Relaxed surfaces of PtK2C2 (P-3m1)

Miller indices refer to the conventional cell with roughly a = 5.1 Å, c = 5.2 Å. A slab's termination, or an adsorbate's site, needn't be the most stable one. Unless it was free, the lattice is the bulk crystal's, which may come from another functional.

A (10-10) slab (8 C, 8 K and 4 Pt atoms), relaxed in r2SCAN:
20
Lattice="5.1309 0 0 0 5.2018 0 0 0 31.8527" pbc="T T F"
K 0 3.639 7.957
Pt 2.565 0.137 9.236
C 2.565 2.106 9.236
C 2.565 3.37 9.261
K 0 1.418 10.79
K 2.565 3.783 12.208
C 0 1.957 13.717
C 0 3.219 13.712
Pt 0 5.188 13.717
K 2.565 1.457 15.179
K 0 3.745 16.673
Pt 2.565 0.014 18.136
C 2.565 1.983 18.14
C 2.565 3.245 18.135
K 0 1.418 19.645
K 2.565 3.784 21.062
C 0 1.832 22.591
C 0 3.096 22.617
Pt 0 5.065 22.616
K 2.565 1.563 23.896

A (21-30) slab (14 C, 14 K and 7 Pt atoms), relaxed in r2SCAN:
35
Lattice="5.2018 0 0 0 13.575 0 0 0 26.7565" pbc="T T F"
K 3.535 12.6 7.934
C 1.916 9.919 8.43
Pt 5.146 9.872 8.448
C 3.176 9.839 8.454
K 1.576 7.216 8.819
K 3.597 3.651 9.55
Pt 0.066 0.987 10.128
C 2.035 0.994 10.123
C 3.297 0.95 10.157
K 1.423 11.675 10.666
K 3.806 8.811 11.132
Pt 0.049 5.774 11.466
C 2.018 5.77 11.474
C 3.282 5.792 11.484
K 1.379 2.871 12.389
K 3.766 0.001 12.931
Pt 0 10.666 13.378
C 1.97 10.661 13.382
C 3.231 10.671 13.374
K 1.436 7.757 13.825
K 3.823 4.886 14.368
C 1.92 1.965 15.273
C 3.184 1.987 15.282
Pt 5.153 1.983 15.291
K 1.395 12.521 15.624
K 3.778 9.657 16.09
C 1.905 6.807 16.6
C 3.167 6.763 16.633
Pt 5.135 6.77 16.628
K 1.604 4.107 17.206
K 3.626 0.541 17.938
C 3.286 11.413 18.327
Pt 0.055 11.46 18.309
C 2.026 11.493 18.302
K 1.667 8.733 18.822

A (11-20) slab (12 C, 12 K and 6 Pt atoms), relaxed in r2SCAN:
30
Lattice="5.2018 0 0 0 8.8869 0 0 0 28.3871" pbc="T T F"
K 1.624 1.765 7.814
K 3.578 7.122 7.814
Pt 0 4.443 8.012
C 3.23 4.394 8.012
C 1.972 4.493 8.012
Pt 0 0 10.149
C 3.233 0.005 10.162
C 1.969 8.882 10.162
K 3.816 2.984 10.485
K 1.386 5.902 10.485
K 1.447 1.484 12.809
K 3.755 7.402 12.809
Pt 0 4.443 13.063
C 1.97 4.439 13.058
C 3.232 4.447 13.058
Pt 0 0 15.324
C 3.232 0.004 15.329
C 1.97 8.883 15.329
K 3.755 2.959 15.578
K 1.447 5.928 15.578
K 1.386 1.459 17.903
K 3.816 7.428 17.903
Pt 0 4.443 18.239
C 1.969 4.438 18.225
C 3.233 4.449 18.225
Pt 0 0 20.375
C 1.972 0.049 20.375
C 3.23 8.838 20.375
K 3.578 2.678 20.573
K 1.624 6.209 20.573
